Relaxed structures from a DFT study of the aqueous cleavage of the Ge-O bond of GeCl2(OH)-OGeH3 (a cluster model of GeO2) by water; 3 further explicit waters

They can include metastable forms and fragments. Learned potentials proposed many of the starting structures.

The reactants' complex (2 Cl, 2 Ge, 12 H and 6 O atoms, singlet), relaxed in B3LYP-D4 in a continuum of water:
22
pbc="F F F"
O 1.809 0.439 -0.763
Ge 0.412 0.69 -1.797
Cl 0.313 2.743 -2.488
Cl 0.722 -0.568 -3.524
O -1.076 0.265 -0.981
Ge -2.851 0.587 -1.386
O -0.633 -1.748 0.939
O 2.006 -2.208 0.152
O 1.631 1.612 1.563
O -0.12 0.053 2.917
H 1.73 0.923 0.127
H -3.572 -0.206 -0.294
H -3.045 2.104 -1.283
H -3.077 0.044 -2.803
H 0.274 -2.034 0.68
H -0.869 -1.088 0.253
H 2.043 -1.306 -0.237
H 2.119 -2.809 -0.6
H 0.988 1.076 2.101
H 1.235 2.495 1.496
H -0.319 -0.66 2.255
H 0.281 -0.403 3.672

The products' complex (2 Cl, 2 Ge, 12 H and 6 O atoms, singlet), relaxed in B3LYP-D4 in a continuum of water:
22
pbc="F F F"
O 0.47 1.18 -1.993
Ge 1.719 -0.017 -1.705
Cl 3.625 0.897 -1.232
Cl 1.967 -1.052 -3.588
O -1.131 -1.443 0.096
Ge -2.353 -1.06 -1.214
O -0.771 0.405 2.082
O 1.848 -0.303 2.212
O 1.399 -1.16 -0.406
O -0.512 2.343 0.17
H 0.124 1.607 -1.149
H -2.663 0.441 -1.142
H -1.647 -1.469 -2.512
H -3.594 -1.922 -0.93
H -1.231 0.528 2.926
H 0.163 0.151 2.3
H 2.084 -1.059 2.771
H 1.82 -0.66 1.295
H 0.4 -1.304 -0.265
H -0.627 1.695 0.908
H 0.091 3.018 0.515
H -1.181 -0.818 0.859

An intermediate (2 Cl, 2 Ge, 12 H and 6 O atoms, singlet), relaxed in B3LYP-D4 in a continuum of water:
22
pbc="F F F"
O 1.074 0.349 1.356
Ge 1.439 -0.313 -0.498
Cl 1.974 -1.213 -2.587
Cl 2.876 1.34 -0.704
O -0.248 0.053 -0.929
Ge -0.916 0.776 -2.477
O -2.104 -1.358 0.529
O -0.505 -1.228 2.712
O 1.878 -1.831 0.343
O -0.252 2.634 1.213
H 0.591 1.23 1.34
H 0.166 1.69 -3.063
H -2.145 1.547 -1.977
H -1.286 -0.389 -3.404
H -1.457 -0.873 -0.038
H -2.2 -2.228 0.112
H 0.499 -0.283 1.904
H -1.152 -1.405 1.98
H 2.173 -2.497 -0.3
H -0.089 -2.083 2.902
H 0.316 3.419 1.266
H -0.632 2.664 0.32

An intermediate (2 Cl, 2 Ge, 12 H and 6 O atoms, singlet), relaxed in B3LYP-D4 in a continuum of water:
22
pbc="F F F"
O -0.529 -3.141 -0.866
Ge -0.688 -1.425 -0.364
Cl 1.188 -1.86 1.142
Cl -2.547 -1.064 -1.682
O 0.277 -0.166 -1.204
Ge 1.921 -0.394 -2.009
O -1.634 -0.915 1.089
O 0.088 2.061 0.081
O 1.708 1.244 1.904
O -2.229 1.76 1.107
H -1.209 -3.343 -1.53
H 2.953 0.217 -1.054
H 1.782 0.398 -3.316
H 2.11 -1.897 -2.231
H -2.18 0.772 1.118
H -1.086 -1.024 1.885
H -0.865 2.036 0.476
H 0.146 1.232 -0.515
H 1.608 0.274 1.786
H 1.425 1.42 2.816
H 0.726 1.837 0.852
H -2.965 1.98 0.514

An intermediate (2 Cl, 2 Ge, 12 H and 6 O atoms, singlet), relaxed in B3LYP-D4 in a continuum of water:
22
pbc="F F F"
O -2.281 1.187 1.469
Ge -1.66 -0.476 1.238
Cl -2.916 -1.958 0.21
Cl -2.369 -1.135 3.369
O -1.021 0.181 -0.479
Ge -0.686 1.947 -0.992
O 2.25 0.474 0.835
O 2.682 -0.516 -1.669
O 0.034 -0.982 1.581
O 0.199 -1.5 -1.982
H -2.689 1.292 2.343
H 0.082 2.587 0.164
H 0.153 1.748 -2.258
H -2.063 2.558 -1.249
H 1.986 1.406 0.784
H 2.589 -0.142 -0.755
H 1.154 -1.228 -1.902
H 3.409 -1.154 -1.612
H 0.108 -1.384 2.462
H 1.435 -0.002 1.118
H 0.151 -2.393 -1.607
H -0.547 -0.513 -1.067
